Relaxed crystal structures

Ca(OH)Cl (P63mc), relaxed in r2SCAN+rVV10:
{"group": "P6_3mc", "cell": {"a": 3.848, "c": 9.727}, "sites": [["Ca", "2b", "1/3", "2/3", 0], ["H", "2a", 0, 0, 0.1665], ["O", "2a", 0, 0, 0.0671], ["Cl", "2b", "1/3", "2/3", 0.3152]]}

CaNH (R3m), relaxed in r2SCAN+rVV10:
{"group": "R3m", "cell": {"a": 3.76, "c": 8.169}, "sites": [["Ca", "3a", 0, 0, 0], ["N", "3a", 0, 0, 0.4864], ["H", "3a", 0, 0, 0.612]]}

CaPtH6 (F-43m), relaxed in r2SCAN+rVV10:
{"group": "F-43m", "cell": {"a": 7.052}, "sites": [["Pt", "4a", 0, 0, 0], ["Ca", "4c", 0.25, 0.25, 0.25], ["H", "24f", 0.232, 0, 0]]}

CaCN3H3 (P-6), relaxed in r2SCAN+rVV10:
{"group": "P-6", "cell": {"a": 5.157, "c": 3.389}, "sites": [["Ca", "1a", 0, 0, 0], ["C", "1d", "1/3", "2/3", 0.5], ["N", "3k", 0.3061, 0.3912, 0.5], ["H", "3k", 0.5185, 0.4264, 0.5]]}

CaSiH6 (F-43m), relaxed in r2SCAN+rVV10:
{"group": "F-43m", "cell": {"a": 6.779}, "sites": [["Si", "4a", 0, 0, 0], ["Ca", "4c", 0.25, 0.25, 0.25], ["H", "24f", 0.2346, 0, 0]]}

CaZnH4 (I-42m), relaxed in r2SCAN+rVV10:
{"group": "I-42m", "cell": {"a": 4.765, "c": 6.071}, "sites": [["Zn", "2a", 0, 0, 0], ["Ca", "2b", 0, 0, 0.5], ["H", "8i", 0.1897, 0.1897, 0.1642]]}

Ca(IO3)(OH) (P1), relaxed in r2SCAN+rVV10:
{"group": "P1", "cell": {"a": 5.667, "b": 6.658, "c": 4.161, "alpha": 100.35, "beta": 90.22, "gamma": 139.4}, "sites": [["Ca", "1a", 0, 0, 0], ["I", "1a", 0.2502, 0.7115, 0.2601], ["O", "1a", 0.3598, 0.5302, 0.0318], ["O", "1a", 0.6947, 1.0984, 0.2123], ["O", "1a", -0.0653, 0.5932, 0.9194], ["O", "1a", 0.2192, 0.0419, 0.5069], ["H", "1a", 0.4804, 0.2375, 0.6181]]}

Ca(IO3)(OH) (P1), relaxed in r2SCAN:
{"group": "P1", "cell": {"a": 4.543, "b": 4.533, "c": 6.004, "alpha": 108.71, "beta": 74.36, "gamma": 91.66}, "sites": [["Ca", "1a", 0.233, 0.195, 0.5], ["I", "1a", -0.0093, -0.0611, -0.0304], ["O", "1a", 0.1809, 0.7455, 0.636], ["O", "1a", 0.3287, 0.9475, 0.0765], ["O", "1a", 0.9888, 0.3175, 0.9263], ["O", "1a", 0.7653, 0.2308, 0.395], ["H", "1a", 0.7758, 0.4454, 0.3984]]}

CaNbO3(OH) (Cm), relaxed in r2SCAN:
{"group": "Cm", "cell": {"a": 12.514, "b": 3.818, "c": 3.822, "beta": 102.92}, "sites": [["Ca", "2a", 0, 0, 0], ["Nb", "2a", 0.3256, 0, 0.401], ["O", "2a", 0.1807, 0, 0.2994], ["O", "2a", 0.3658, 0, 0.9327], ["O", "2a", 0.531, 0, 0.6319], ["O", "2a", 0.866, 0, 0.4249], ["H", "2a", 0.6014, 0, 0.569]]}

CaVO3(OH) (Cm), relaxed in r2SCAN:
{"group": "Cm", "cell": {"a": 13.057, "b": 3.52, "c": 3.551, "beta": 104.71}, "sites": [["Ca", "2a", 0, 0, 0], ["V", "2a", 0.3187, 0, 0.3038], ["O", "2a", 0.1913, 0, 0.1825], ["O", "2a", 0.3617, 0, 0.8697], ["O", "2a", 0.5409, 0, 0.5388], ["O", "2a", 0.8621, 0, 0.3828], ["H", "2a", 0.6173, 0, 0.6076]]}

CaTaO3(OH) (Cm), relaxed in r2SCAN+rVV10:
{"group": "Cm", "cell": {"a": 12.207, "b": 3.836, "c": 3.833, "beta": 102.15}, "sites": [["Ca", "2a", 0, 0, 0], ["Ta", "2a", 0.3263, 0, 0.4174], ["O", "2a", 0.1766, 0, 0.323], ["O", "2a", 0.3641, 0, 0.9454], ["O", "2a", 0.5274, 0, 0.6338], ["O", "2a", 0.8635, 0, 0.435], ["H", "2a", 0.5969, 0, 0.5511]]}
